Relaxed point defects in W3O8Zn3 (P63mc)

Each is one defect in a periodic cell, named by the atoms that it adds and removes. Nearby atoms may have rearranged, and its site needn't be the most stable one. Unless it was free, the lattice is the bulk crystal's, which may come from another functional.

W in place of one Zn atom (O96W37Zn35, charge +1, atomic moments summing to 2.8 μB), loosely relaxed in r2SCAN:
168
Lattice="8.6333 4.9844 0 0 9.9688 0 0 0 25.4891" pbc="T T T"
Zn 0.021 3.31 0.31
Zn 2.896 8.296 0.315
Zn 5.783 13.283 0.314
O 1.465 2.477 1.365
O 0.025 4.977 1.388
O 5.783 4.977 1.401
O 1.455 7.461 1.397
O 4.348 7.462 1.351
O 7.217 7.46 1.4
O 2.899 9.963 1.397
O 4.334 12.446 1.384
O 7.225 12.446 1.364
O 2.901 4.973 1.466
O 0.024 9.956 1.48
O 5.781 9.958 1.464
W 2.901 3.112 2.572
W 1.277 5.899 2.582
W 4.504 5.917 2.572
W 7.021 5.918 2.574
W 0.015 8.075 2.568
W 5.765 8.097 2.572
W 1.649 10.906 2.565
W 4.165 10.899 2.577
W 7.394 10.887 2.574
O 0.02 1.547 3.745
O 1.554 4.198 3.704
O 4.233 4.203 3.705
O 2.896 6.531 3.696
O 1.367 9.183 3.742
O 4.43 9.184 3.7
O 7.111 9.187 3.707
O 5.776 11.514 3.695
O 7.298 14.162 3.741
O 0.014 6.633 4.011
O 5.762 6.644 4.009
O 2.9 11.628 4.008
Zn 0.014 3.38 4.614
Zn 2.951 8.268 4.615
Zn 5.711 13.252 4.614
W 0.014 9.954 5.236
Zn 2.891 4.968 5.377
Zn 5.77 9.951 5.377
O 2.873 3.258 6.403
O 1.411 5.83 6.389
O 4.371 5.819 6.404
O 7.222 5.787 6.425
O 5.769 8.243 6.404
O 0.006 8.316 6.435
O 1.427 10.774 6.437
O 4.28 10.799 6.389
O 7.239 10.82 6.402
O 0.012 3.305 6.543
O 2.891 8.289 6.544
O 5.766 13.274 6.542
W 5.759 5.146 7.646
W 0.012 5.16 7.629
W 1.297 7.361 7.642
W 7.045 7.375 7.645
W 2.898 10.132 7.645
W 4.161 12.347 7.628
W 1.602 2.395 7.665
W 4.489 7.366 7.652
W 7.35 12.353 7.663
O 0.004 1.697 8.691
O 1.405 4.115 8.679
O 4.366 4.116 8.679
O 2.879 6.678 8.678
O 1.495 9.094 8.69
O 4.28 9.104 8.681
O 7.243 9.097 8.678
O 5.762 11.662 8.677
O 7.156 14.084 8.692
O 0.028 6.614 9.116
O 5.784 6.618 9.122
O 2.91 11.605 9.118
Zn 2.896 4.966 9.744
Zn 0.023 9.946 9.737
Zn 5.774 9.95 9.743
Zn 0.512 6.347 10.92
Zn 6.299 6.331 10.921
Zn 3.387 11.34 10.922
Zn 2.699 5.079 12.222
Zn 8.459 5.082 12.22
Zn 5.579 10.062 12.22
Zn 2.857 1.671 13.116
Zn 5.737 6.654 13.109
Zn 8.613 11.64 13.114
O 1.401 2.51 14.108
O 4.308 2.51 14.141
O 5.733 4.979 14.142
O 1.431 7.494 14.14
O 4.281 7.493 14.106
O 7.186 7.494 14.141
O 2.856 9.963 14.141
O 8.61 9.964 14.142
O 7.157 12.479 14.106
O 2.854 4.995 14.207
O 8.611 4.995 14.207
O 5.732 9.98 14.206
W 1.244 4.056 15.33
W 4.477 4.058 15.336
W 7.001 4.056 15.329
W 2.864 6.859 15.33
W 8.618 6.858 15.33
W 1.6 9.042 15.335
W 4.123 9.04 15.329
W 7.354 9.043 15.336
W 5.74 11.843 15.33
O 1.331 0.786 16.448
O 2.859 3.434 16.448
O 4.208 5.771 16.449
O 5.738 8.419 16.448
O 7.086 10.755 16.449
O 8.616 13.402 16.446
O 1.519 5.766 16.454
O 7.275 5.766 16.454
O 4.397 10.75 16.454
O 5.743 3.328 16.767
O 2.866 8.312 16.766
O 8.62 8.312 16.766
Zn 2.864 1.666 17.344
Zn 5.742 6.65 17.344
Zn 8.62 11.635 17.344
Zn 2.864 4.991 18.097
Zn 8.62 4.992 18.095
Zn 5.742 9.976 18.097
O 1.399 4.135 19.144
O 4.339 4.141 19.128
O 7.156 4.136 19.145
O 2.872 6.689 19.143
O 8.629 6.688 19.145
O 1.459 9.126 19.131
O 4.276 9.121 19.143
O 7.217 9.125 19.128
O 5.752 11.673 19.144
O 2.865 1.669 19.274
O 5.742 6.653 19.275
O 8.621 11.637 19.275
W 1.273 2.588 20.385
W 4.47 2.595 20.359
W 5.743 4.801 20.36
W 1.591 7.578 20.36
W 4.148 7.574 20.384
W 7.347 7.579 20.36
W 2.865 9.787 20.36
W 8.621 9.785 20.36
W 7.028 12.557 20.385
O 1.483 0.86 21.42
O 2.875 3.273 21.413
O 1.38 5.849 21.413
O 4.358 5.844 21.415
O 7.131 5.851 21.418
O 5.751 8.258 21.415
O 4.258 10.834 21.412
O 7.237 10.826 21.416
O 8.63 13.239 21.42
O 5.722 3.341 21.848
O 2.845 8.327 21.849
O 8.602 8.326 21.848
Zn 2.856 4.996 22.407
Zn 8.61 4.998 22.406
Zn 5.733 9.983 22.408
Zn 5.217 3.656 23.623
Zn 2.329 8.626 23.622
Zn 8.078 8.628 23.62
Zn 3.058 4.885 24.912
Zn 0.165 9.873 24.908
Zn 5.935 9.864 24.912

W in place of one Zn atom (O96W37Zn35, charge -1, atomic moments summing to 0.9 μB), loosely relaxed in r2SCAN:
168
Lattice="8.6333 4.9844 0 0 9.9688 0 0 0 25.4891" pbc="T T T"
Zn 2.878 8.247 0.426
Zn 8.63 8.246 0.425
Zn 5.883 13.321 0.426
O 1.519 2.452 1.334
O 0.048 4.993 1.381
O 2.929 4.985 1.442
O 4.398 7.434 1.352
O 5.823 9.928 1.44
O 2.928 9.974 1.367
O 4.372 12.44 1.357
O 7.279 12.449 1.422
O 5.834 4.985 1.464
O 7.255 7.379 1.468
O 1.426 7.495 1.456
O 0.066 9.955 1.589
W 2.939 3.11 2.541
W 4.205 10.887 2.544
W 1.281 5.929 2.589
W 4.552 5.912 2.59
W 5.816 8.046 2.587
W 1.702 10.907 2.608
W 7.433 10.886 2.587
W 7.111 5.828 2.787
W 0.007 8.152 2.774
O 1.585 4.187 3.671
O 4.193 4.194 3.727
O 2.91 6.498 3.729
O 4.459 9.176 3.675
O 7.121 9.175 3.738
O 5.771 11.436 3.72
O 0.154 1.668 3.781
O 1.549 9.197 3.785
O 7.015 13.969 3.809
O 2.985 11.647 3.998
O 0.031 6.554 4.084
O 5.728 6.659 4.086
Zn 0.052 3.45 4.594
Zn 3.05 8.219 4.595
Zn 5.524 13.11 4.649
W 8.552 14.87 4.926
Zn 2.855 4.951 5.286
Zn 5.752 9.906 5.287
O 7.154 5.728 6.319
O 1.381 10.738 6.328
O 8.558 13.254 6.329
O 2.837 3.238 6.379
O 1.366 5.772 6.369
O 4.303 5.784 6.392
O 5.706 8.218 6.38
O 4.256 10.765 6.369
O 7.18 10.769 6.394
O 2.854 8.245 6.514
O 8.596 8.268 6.514
O 5.694 13.226 6.552
W 1.543 2.336 7.588
W 5.724 5.114 7.592
W 1.227 7.342 7.564
W 4.44 7.332 7.623
W 7.001 7.314 7.567
W 2.825 10.098 7.567
W 8.596 10.109 7.603
W 4.101 12.305 7.608
W 7.308 12.328 7.613
O 1.348 4.063 8.644
O 8.586 6.638 8.63
O 2.812 6.66 8.642
O 7.196 9.039 8.639
O 1.437 9.06 8.629
O 4.213 9.068 8.647
O 4.321 4.079 8.657
O 5.712 11.635 8.661
O 7.109 14.052 8.655
O 5.761 6.575 9.075
O 2.818 11.54 9.068
O 8.62 11.593 9.073
Zn 2.833 4.937 9.646
Zn 5.724 9.905 9.65
Zn 8.611 14.899 9.659
Zn 0.487 6.428 10.875
Zn 6.252 6.369 10.877
Zn 3.3 11.325 10.87
Zn 2.696 5.086 12.171
Zn 8.456 5.075 12.177
Zn 5.577 10.05 12.173
Zn 2.875 1.709 13.092
Zn 5.752 6.696 13.088
Zn 8.63 11.685 13.093
O 1.421 2.546 14.11
O 4.322 2.546 14.134
O 5.748 5.019 14.14
O 1.445 7.531 14.141
O 4.3 7.53 14.111
O 7.199 7.532 14.137
O 2.871 10.002 14.142
O 8.624 10.004 14.137
O 7.175 12.514 14.111
O 2.866 5.031 14.204
O 8.622 5.029 14.204
O 5.744 10.014 14.207
W 1.258 4.095 15.327
W 4.488 4.095 15.333
W 7.014 4.094 15.329
W 2.877 6.894 15.33
W 8.632 6.894 15.328
W 1.613 9.08 15.337
W 4.137 9.078 15.331
W 7.367 9.081 15.334
W 5.752 11.878 15.329
O 1.345 0.824 16.45
O 2.872 3.471 16.449
O 4.223 5.806 16.45
O 7.099 10.792 16.449
O 1.529 5.804 16.453
O 7.285 5.805 16.453
O 5.752 8.455 16.451
O 4.406 10.79 16.454
O 8.628 13.44 16.451
O 0 3.365 16.763
O 5.754 3.364 16.764
O 2.879 8.348 16.767
Zn 2.874 1.707 17.36
Zn 5.752 6.689 17.358
Zn 8.629 11.674 17.359
Zn 2.874 5.017 18.136
Zn 8.63 5.023 18.132
Zn 5.753 10.008 18.137
O 4.357 4.169 19.149
O 7.234 9.151 19.148
O 0.009 1.736 19.162
O 1.408 4.16 19.164
O 7.166 4.164 19.163
O 2.884 6.722 19.155
O 1.475 9.155 19.151
O 4.284 9.151 19.16
O 5.765 11.709 19.162
O 2.88 1.698 19.293
O 0.001 6.68 19.291
O 5.758 6.681 19.29
W 1.285 2.614 20.412
W 4.483 2.623 20.39
W 0.001 4.83 20.39
W 5.759 4.831 20.39
W 1.604 7.605 20.385
W 4.161 7.602 20.403
W 7.36 7.605 20.388
W 2.877 9.818 20.391
W 7.043 12.586 20.41
O 1.484 0.882 21.441
O 2.887 3.307 21.43
O 1.404 5.872 21.429
O 4.366 5.872 21.427
O 7.158 5.873 21.439
O 0.011 8.289 21.437
O 5.763 8.292 21.426
O 4.281 10.858 21.429
O 7.244 10.854 21.43
O 5.741 3.367 21.877
O 2.864 8.35 21.87
O 8.619 8.352 21.876
Zn 2.882 5.021 22.495
Zn 8.63 5.01 22.519
Zn 5.753 10.006 22.496
Zn 5.326 3.644 23.708
Zn 2.398 8.519 23.697
Zn 8.134 8.545 23.698
Zn 3.111 4.926 24.969
Zn 5.963 9.861 24.968
Zn 0.125 9.848 25.057

W in place of one O atom (O95W37Zn36, charge +2), loosely relaxed in r2SCAN:
168
Lattice="8.6333 4.9844 0 0 9.9688 0 0 0 25.4891" pbc="T T T"
Zn 0.12 3.253 0.334
Zn 2.904 8.443 0.327
Zn 5.651 13.199 0.326
O 5.722 4.956 1.337
O 1.446 7.518 1.339
O 4.348 7.52 1.319
O 7.172 12.411 1.318
O 0.074 4.955 1.363
O 2.892 5.039 1.447
O 7.255 7.426 1.362
O 5.841 9.918 1.45
O 8.594 14.911 1.446
O 1.482 2.466 1.571
O 2.893 9.994 1.607
O 4.3 12.432 1.606
W 6.994 5.872 2.52
W 1.288 5.959 2.521
W 4.499 5.951 2.511
W 5.809 8.076 2.518
W 7.421 10.868 2.517
W 8.606 13.064 2.512
W 2.885 3.188 2.735
W 1.558 10.859 2.736
W 4.22 10.854 2.747
O 1.528 4.316 3.747
O 4.252 4.311 3.746
O 8.536 6.486 3.747
O 2.896 6.567 3.671
O 1.269 9.113 3.747
O 4.515 9.11 3.748
O 7.141 9.168 3.68
O 5.878 11.47 3.748
O 7.271 14.144 3.671
O 0.013 6.646 3.955
O 5.762 6.631 3.954
Zn 2.891 8.281 4.563
Zn 8.629 8.309 4.556
Zn 5.783 13.292 4.563
W 2.884 11.627 4.686
Zn 2.894 5.114 5.293
Zn 5.884 9.895 5.298
Zn 8.528 14.874 5.293
O 2.887 3.196 6.212
O 1.553 10.854 6.212
O 4.223 10.852 6.207
O 1.42 5.835 6.389
O 4.356 5.838 6.402
O 7.167 5.82 6.389
O 0 8.261 6.402
O 5.771 8.26 6.401
O 7.242 10.808 6.4
O 0.017 3.312 6.51
O 2.894 8.299 6.516
O 5.77 13.281 6.516
W 1.586 2.406 7.636
W 0.007 5.165 7.611
W 5.773 5.165 7.613
W 1.29 7.369 7.613
W 4.488 7.37 7.633
W 7.042 7.378 7.61
W 2.89 10.119 7.623
W 4.192 12.374 7.622
W 7.372 12.364 7.633
O 0.052 1.661 8.603
O 1.464 4.108 8.603
O 4.307 4.108 8.604
O 1.474 9.167 8.605
O 4.303 9.168 8.603
O 5.721 11.625 8.602
O 2.885 6.725 8.677
O 7.282 9.086 8.676
O 7.128 14.075 8.677
O 0.032 6.625 9.097
O 5.788 6.626 9.097
O 2.907 11.612 9.082
Zn 2.889 4.989 9.761
Zn 5.797 9.943 9.763
Zn 0.001 9.954 9.761
Zn 0.485 6.369 10.932
Zn 6.239 6.363 10.931
Zn 3.343 11.363 10.917
Zn 2.706 5.082 12.232
Zn 8.465 5.081 12.231
Zn 5.591 10.063 12.23
Zn 2.862 1.672 13.135
Zn 5.737 6.657 13.138
Zn 8.613 11.643 13.138
O 1.401 2.515 14.101
O 4.318 2.516 14.13
O 5.737 4.976 14.135
O 1.438 7.499 14.133
O 4.277 7.499 14.101
O 7.194 7.499 14.133
O 2.859 9.958 14.13
O 8.613 9.959 14.133
O 7.155 12.486 14.101
O 2.855 4.999 14.191
O 8.612 4.997 14.191
O 5.733 9.982 14.192
W 1.249 4.06 15.328
W 4.477 4.061 15.333
W 7.004 4.06 15.33
W 2.864 6.861 15.331
W 8.621 6.858 15.329
W 1.602 9.045 15.334
W 4.124 9.043 15.329
W 7.354 9.046 15.334
W 5.742 11.843 15.329
O 1.338 0.79 16.434
O 2.862 3.432 16.434
O 1.519 5.769 16.446
O 4.211 5.773 16.442
O 7.275 5.77 16.446
O 5.739 8.419 16.44
O 4.394 10.755 16.441
O 7.09 10.758 16.44
O 8.618 13.405 16.441
O 5.743 3.33 16.762
O 2.867 8.315 16.765
O 8.622 8.315 16.762
Zn 5.744 6.652 17.35
Zn 8.622 11.637 17.35
Zn 2.866 1.668 17.351
Zn 2.871 4.994 18.117
Zn 8.622 4.987 18.117
Zn 5.748 9.974 18.114
O 0.006 1.702 19.148
O 1.408 4.131 19.147
O 4.342 4.137 19.141
O 1.467 9.127 19.141
O 4.28 9.121 19.149
O 7.226 9.121 19.131
O 5.753 11.673 19.149
O 7.153 4.136 19.154
O 2.874 6.693 19.154
O 2.87 1.668 19.281
O 5.744 6.651 19.277
O 8.624 11.641 19.277
W 1.278 2.588 20.393
W 4.473 2.588 20.368
W 5.745 4.806 20.374
W 1.59 7.579 20.373
W 4.153 7.574 20.392
W 7.352 7.572 20.362
W 2.875 9.789 20.368
W 8.631 9.787 20.362
W 7.03 12.557 20.392
O 2.881 3.268 21.438
O 1.379 5.849 21.416
O 4.359 5.845 21.422
O 7.136 5.853 21.417
O 5.757 8.252 21.412
O 1.492 10.828 21.437
O 4.264 10.832 21.439
O 7.244 10.829 21.413
O 8.631 13.243 21.422
O 8.605 8.326 21.849
O 5.727 3.342 21.86
O 2.848 8.325 21.86
Zn 2.852 5.008 22.409
Zn 8.604 4.998 22.408
Zn 5.759 9.968 22.4
Zn 5.073 3.435 23.615
Zn 8.172 8.573 23.647
Zn 2.439 8.84 23.614
Zn 3.004 4.89 24.901
Zn 5.989 9.833 24.897
Zn 0.17 9.927 24.901

W in place of one O atom (O95W37Zn36, charge +1, atomic moments summing to 0.8 μB), loosely relaxed in r2SCAN:
168
Lattice="8.6333 4.9844 0 0 9.9688 0 0 0 25.4891" pbc="T T T"
Zn 0.112 3.257 0.35
Zn 2.907 8.429 0.348
Zn 5.665 13.204 0.348
O 5.73 4.965 1.33
O 1.442 7.508 1.331
O 4.359 7.508 1.305
O 7.188 12.408 1.305
O 0.07 4.965 1.352
O 2.895 5.047 1.428
O 7.245 7.425 1.352
O 5.849 9.914 1.431
O 8.586 14.905 1.426
O 1.459 2.479 1.553
O 2.895 9.964 1.594
O 4.329 12.446 1.592
W 4.502 5.946 2.511
W 7 5.877 2.521
W 1.288 5.951 2.522
W 5.805 8.077 2.518
W 7.418 10.87 2.517
W 8.612 13.065 2.513
W 2.886 3.165 2.713
W 1.577 10.869 2.712
W 4.201 10.865 2.727
O 1.531 4.316 3.741
O 4.249 4.314 3.739
O 8.537 6.484 3.742
O 2.898 6.577 3.662
O 1.265 9.115 3.74
O 4.518 9.11 3.741
O 7.15 9.163 3.672
O 5.88 11.469 3.741
O 7.262 14.139 3.662
O 0.015 6.644 3.956
O 5.763 6.632 3.956
Zn 0.015 3.314 4.547
Zn 2.888 8.306 4.55
Zn 5.762 13.283 4.55
W 2.887 11.624 4.741
Zn 2.892 5.113 5.274
Zn 5.881 9.897 5.279
Zn 8.529 14.878 5.275
O 2.884 3.243 6.245
O 1.511 10.833 6.245
O 4.263 10.83 6.239
O 1.421 5.837 6.391
O 4.352 5.841 6.405
O 7.165 5.819 6.391
O 5.771 8.263 6.405
O 7.24 10.808 6.404
O 8.627 13.248 6.405
O 0.012 3.315 6.514
O 2.89 8.301 6.517
O 5.765 13.283 6.516
W 1.59 2.404 7.622
W 0.009 5.167 7.61
W 5.769 5.166 7.611
W 1.286 7.371 7.61
W 4.484 7.376 7.632
W 7.04 7.376 7.61
W 2.89 10.132 7.608
W 4.18 12.368 7.608
W 7.364 12.366 7.632
O 0.043 1.677 8.62
O 1.446 4.108 8.62
O 4.32 4.106 8.619
O 1.482 9.156 8.619
O 4.288 9.158 8.621
O 5.722 11.644 8.62
O 2.881 6.72 8.679
O 7.271 9.093 8.677
O 7.131 14.081 8.68
O 0.028 6.628 9.098
O 5.785 6.627 9.1
O 2.902 11.615 9.081
Zn 2.888 4.985 9.735
Zn 0.004 9.957 9.735
Zn 5.782 9.953 9.739
Zn 0.49 6.367 10.918
Zn 6.245 6.359 10.919
Zn 3.325 11.373 10.908
Zn 2.699 5.085 12.223
Zn 8.462 5.084 12.222
Zn 5.584 10.065 12.221
Zn 2.862 1.671 13.126
Zn 5.739 6.656 13.125
Zn 8.617 11.642 13.125
O 1.404 2.513 14.106
O 4.318 2.514 14.132
O 5.739 4.977 14.137
O 1.438 7.497 14.137
O 4.282 7.496 14.106
O 7.193 7.497 14.136
O 2.861 9.959 14.134
O 8.614 9.961 14.136
O 7.161 12.483 14.106
O 2.857 4.997 14.198
O 8.613 4.997 14.198
O 5.735 9.982 14.199
W 1.248 4.058 15.33
W 4.48 4.059 15.335
W 7.005 4.058 15.331
W 2.866 6.859 15.331
W 8.622 6.859 15.331
W 1.603 9.045 15.335
W 4.127 9.043 15.33
W 7.357 9.044 15.336
W 5.744 11.844 15.33
O 1.339 0.79 16.438
O 2.863 3.432 16.437
O 1.52 5.769 16.448
O 4.213 5.772 16.444
O 7.276 5.769 16.449
O 5.741 8.418 16.443
O 4.397 10.755 16.444
O 7.091 10.758 16.442
O 8.62 13.404 16.444
O 5.745 3.329 16.766
O 2.868 8.315 16.764
O 8.623 8.314 16.765
Zn 2.867 1.668 17.354
Zn 5.745 6.651 17.353
Zn 8.623 11.637 17.353
Zn 2.87 4.995 18.123
Zn 8.622 4.986 18.123
Zn 5.746 9.976 18.12
O 0.006 1.704 19.145
O 1.406 4.131 19.145
O 4.343 4.137 19.138
O 1.469 9.126 19.138
O 4.279 9.12 19.148
O 7.227 9.122 19.127
O 5.754 11.675 19.149
O 7.152 4.134 19.153
O 2.875 6.696 19.153
O 2.874 1.666 19.281
O 5.745 6.649 19.279
O 8.627 11.64 19.279
W 1.28 2.586 20.391
W 4.475 2.591 20.371
W 5.742 4.801 20.377
W 1.593 7.582 20.375
W 4.154 7.573 20.395
W 7.354 7.576 20.363
W 2.874 9.787 20.371
W 8.628 9.786 20.364
W 7.032 12.555 20.395
O 2.881 3.27 21.431
O 1.385 5.846 21.41
O 4.357 5.843 21.419
O 7.142 5.849 21.409
O 5.759 8.257 21.41
O 1.488 10.827 21.431
O 4.268 10.83 21.433
O 7.241 10.825 21.411
O 8.632 13.245 21.419
O 8.609 8.324 21.849
O 5.728 3.339 21.865
O 2.851 8.327 21.865
Zn 2.856 5.003 22.432
Zn 8.607 4.997 22.431
Zn 5.76 9.968 22.429
Zn 5.087 3.441 23.634
Zn 2.437 8.827 23.635
Zn 8.177 8.569 23.656
Zn 3.008 4.89 24.917
Zn 5.982 9.838 24.914
Zn 0.149 9.909 24.915

W in place of one O atom (O95W37Zn36, charge -1, atomic moments summing to 0.8 μB), loosely relaxed in r2SCAN:
168
Lattice="8.6333 4.9844 0 0 9.9688 0 0 0 25.4891" pbc="T T T"
Zn 0.055 3.225 0.317
Zn 2.932 8.207 0.315
Zn 5.81 13.194 0.315
O 1.514 2.383 1.324
O 4.391 7.367 1.325
O 7.271 12.359 1.326
O 0.066 4.901 1.373
O 2.938 4.891 1.446
O 5.82 4.893 1.382
O 1.492 7.371 1.378
O 7.247 7.366 1.374
O 0.057 9.874 1.444
O 2.943 9.88 1.375
O 5.813 9.875 1.442
O 4.369 12.353 1.375
W 2.928 3.022 2.557
W 1.319 5.823 2.571
W 4.548 5.826 2.56
W 7.074 5.821 2.571
W 0.053 8.009 2.56
W 5.806 8.007 2.555
W 1.671 10.808 2.558
W 4.195 10.806 2.568
W 7.427 10.814 2.555
O 0.059 1.456 3.673
O 1.585 4.106 3.664
O 4.278 4.113 3.692
O 2.94 6.451 3.677
O 1.403 9.096 3.69
O 4.462 9.089 3.678
O 7.155 9.098 3.677
O 5.813 11.437 3.669
O 7.345 14.078 3.684
O 0.047 6.555 3.995
O 5.806 6.56 3.997
O 2.923 11.54 3.994
Zn 0.059 3.219 4.566
Zn 2.932 8.206 4.607
Zn 5.818 13.191 4.596
Zn 5.824 9.851 5.326
Zn 3.014 4.889 5.358
Zn 0.075 9.845 5.375
O 7.279 10.733 6.343
O 2.99 3.163 6.357
O 1.574 5.739 6.38
O 4.488 5.722 6.389
O 0.123 8.151 6.403
O 5.848 8.193 6.418
O 1.571 10.691 6.385
O 4.369 10.697 6.353
O 0.11 3.188 6.478
O 7.307 5.713 6.46
O 2.974 8.189 6.533
O 5.864 13.196 6.517
W 0.053 5.066 7.516
W 1.751 2.256 7.579
W 5.874 5.058 7.648
W 4.578 7.254 7.64
W 2.991 10.023 7.623
W 4.275 12.247 7.599
W 7.466 12.265 7.623
W 1.389 7.245 7.652
W 7.114 7.344 7.657
O 4.461 4.008 8.633
O 5.845 11.554 8.614
O 1.582 3.984 8.711
O 2.994 6.568 8.675
O 1.574 9.002 8.653
O 4.365 9.016 8.659
O 7.273 13.971 8.68
O 0.172 1.661 8.829
O 0.086 6.525 9.085
O 5.793 6.469 9.121
O 3.023 11.506 9.082
Zn 6.064 9.733 9.435
W 8.408 8.574 9.528
Zn 3.099 4.925 9.81
Zn 0.106 9.766 9.806
Zn 6.364 7.391 10.864
Zn 3.56 11.287 10.931
Zn 7.928 10.593 11.085
Zn 2.774 4.922 12.225
Zn 8.586 5.111 12.224
Zn 5.526 10.251 12.173
Zn 2.74 1.8 13.028
Zn 5.648 6.781 13.007
Zn 8.504 11.774 13.007
O 1.322 2.617 14.133
O 4.216 2.615 14.142
O 5.647 5.107 14.125
O 1.328 7.597 14.11
O 4.209 7.586 14.134
O 2.768 10.086 14.142
O 2.766 5.084 14.224
O 8.529 5.111 14.232
O 7.085 7.591 14.187
O 8.536 10.098 14.195
O 7.099 12.592 14.165
O 5.654 10.087 14.255
W 4.393 4.171 15.331
W 6.904 4.183 15.332
W 2.762 6.964 15.313
W 8.534 6.972 15.35
W 1.51 9.145 15.324
W 4.033 9.148 15.322
W 5.65 11.958 15.336
W 1.157 4.159 15.351
W 7.271 9.153 15.352
O 1.248 0.88 16.473
O 2.787 3.548 16.479
O 1.443 5.874 16.481
O 4.114 5.883 16.46
O 7.196 5.874 16.489
O 5.641 8.54 16.482
O 4.308 10.856 16.463
O 6.985 10.865 16.492
O 8.529 13.521 16.467
O 5.651 3.454 16.77
O 2.768 8.409 16.754
O 8.536 8.42 16.79
Zn 2.783 1.769 17.341
Zn 5.647 6.763 17.339
Zn 8.534 11.75 17.338
Zn 2.806 5.088 18.072
Zn 8.561 5.084 18.074
Zn 5.684 10.069 18.074
O 1.349 4.229 19.167
O 4.28 4.236 19.152
O 7.105 4.229 19.167
O 2.82 6.775 19.162
O 8.576 6.773 19.165
O 1.403 9.218 19.152
O 4.225 9.214 19.164
O 7.157 9.218 19.155
O 5.695 11.76 19.161
O 2.809 1.759 19.289
O 5.687 6.743 19.288
O 8.565 11.728 19.288
W 1.216 2.68 20.399
W 4.415 2.683 20.373
W 5.691 4.892 20.377
W 1.539 7.666 20.372
W 4.094 7.664 20.398
W 7.294 7.666 20.374
W 2.813 9.876 20.376
W 8.569 9.876 20.377
W 6.971 12.647 20.398
O 1.429 0.951 21.434
O 2.82 3.357 21.434
O 1.329 5.939 21.438
O 4.306 5.936 21.434
O 7.084 5.938 21.439
O 5.698 8.34 21.434
O 4.207 10.923 21.436
O 7.185 10.921 21.435
O 8.576 13.324 21.432
O 5.669 3.431 21.864
O 2.792 8.416 21.863
O 8.548 8.416 21.864
Zn 2.812 5.081 22.427
Zn 8.568 5.079 22.427
Zn 5.689 10.065 22.426
Zn 5.14 3.654 23.653
Zn 2.261 8.622 23.653
Zn 8.018 8.634 23.654
Zn 3.064 4.874 24.928
Zn 0.187 9.854 24.927
Zn 5.942 9.856 24.925
